Relaxed structures from a DFT study of gaseous ZnCl2(NMe3); name: dichloro(trimethylamine)zinc

They can include metastable forms and fragments. An ion may have rearranged or come apart. Learned potentials proposed many of the starting structures.

The neutral form of ZnCl2(NMe3) (3 C, 2 Cl, 9 H, 1 N and 1 Zn atoms, singlet), relaxed in ωB97X-D3(BJ):
16
pbc="F F F"
Zn -1.795 -0.56 0.789
Cl -1.571 -2.232 2.115
Cl -3.245 0.777 -0.076
C -0.02 -0.178 -1.467
N 0.068 0.003 -0.006
C 0.278 1.427 0.313
C 1.156 -0.819 0.552
H 0.915 0.145 -1.959
H -0.192 -1.24 -1.696
H -0.862 0.411 -1.856
H 1.221 1.792 -0.132
H 0.328 1.556 1.404
H -0.564 2.015 -0.076
H 1.186 -0.699 1.643
H 2.128 -0.519 0.12
H 0.967 -1.878 0.335

The cation of ZnCl2(NMe3) (3 C, 2 Cl, 9 H, 1 N and 1 Zn atoms, charge +1, doublet), relaxed in ωB97X-D3(BJ):
16
pbc="F F F"
Zn -2.221 1.519 3.432
Cl -3.313 2.242 5.031
Cl -1.108 0.79 1.787
C -0.128 0.619 -1.647
N 0.521 -0.356 -0.803
C -0.094 -1.645 -0.587
C 1.763 -0.029 -0.143
H 0.601 1.01 -2.375
H -0.462 1.456 -1.007
H -0.99 0.172 -2.156
H 0.524 -2.256 0.081
H -0.227 -2.144 -1.562
H -1.091 -1.483 -0.142
H 1.631 -0.167 0.943
H 2.541 -0.732 -0.489
H 2.054 1.004 -0.365

The anion of ZnCl2(NMe3) (3 C, 2 Cl, 9 H, 1 N and 1 Zn atoms, charge -1, doublet), relaxed in ωB97X-D3(BJ):
16
pbc="F F F"
Zn -1.756 -0.399 1.329
Cl -1.686 -2.683 0.859
Cl -3.17 0.846 -0.047
C -0.126 -0.383 -1.272
N 0.117 0.074 0.097
C 0.323 1.519 0.137
C 1.238 -0.644 0.697
H 0.751 -0.18 -1.922
H -0.337 -1.462 -1.255
H -1.012 0.132 -1.668
H 1.219 1.816 -0.449
H 0.451 1.84 1.181
H -0.568 2.018 -0.269
H 1.364 -0.317 1.74
H 2.181 -0.458 0.141
H 1.013 -1.72 0.7

The neutral form of ZnCl(NMe3) (3 C, 1 Cl, 9 H, 1 N and 1 Zn atoms, doublet), relaxed in ωB97X-D3(BJ):
15
pbc="F F F"
Zn -1.057 -0.797 1.897
Cl -0.158 0.653 3.312
C 1.32 -0.303 0.189
N -0.133 -0.156 0.015
C -0.486 1.26 -0.167
C -0.607 -0.962 -1.116
H 1.862 0.048 -0.71
H 1.64 0.279 1.064
H 1.566 -1.362 0.359
H -0.019 1.669 -1.082
H -1.579 1.358 -0.253
H -0.15 1.831 0.708
H -0.362 -2.02 -0.946
H -1.699 -0.868 -1.206
H -0.139 -0.631 -2.062

The cation of ZnCl(NMe3) (3 C, 1 Cl, 9 H, 1 N and 1 Zn atoms, charge +1, singlet), relaxed in ωB97X-D3(BJ):
15
pbc="F F F"
Zn -0.652 -0.315 1.878
Cl -1.318 -0.633 3.791
C 1.459 -0.19 0.027
N -0.024 -0.012 0.07
C -0.377 1.379 -0.346
C -0.676 -0.993 -0.849
H 1.819 -0.017 -0.999
H 1.94 0.532 0.702
H 1.72 -1.213 0.331
H -0.022 1.555 -1.373
H -1.468 1.511 -0.317
H 0.103 2.102 0.328
H -0.416 -2.017 -0.546
H -1.767 -0.863 -0.819
H -0.322 -0.823 -1.878

The anion of ZnCl(NMe3) (3 C, 1 Cl, 9 H, 1 N and 1 Zn atoms, charge -1, singlet), relaxed in ωB97X-D3(BJ):
15
pbc="F F F"
Zn 0.377 1.446 3.657
Cl -1.101 -0.587 3.586
C 0.802 -0.885 0.275
N -0.209 -0.459 -0.683
C -1.109 0.519 -0.086
C 0.397 0.055 -1.893
H 1.48 -0.053 0.571
H 0.317 -1.253 1.191
H 1.413 -1.692 -0.163
H -0.588 1.468 0.174
H -1.925 0.752 -0.79
H -1.536 0.116 0.844
H 1.039 -0.715 -2.353
H -0.384 0.33 -2.622
H 1.026 0.958 -1.71
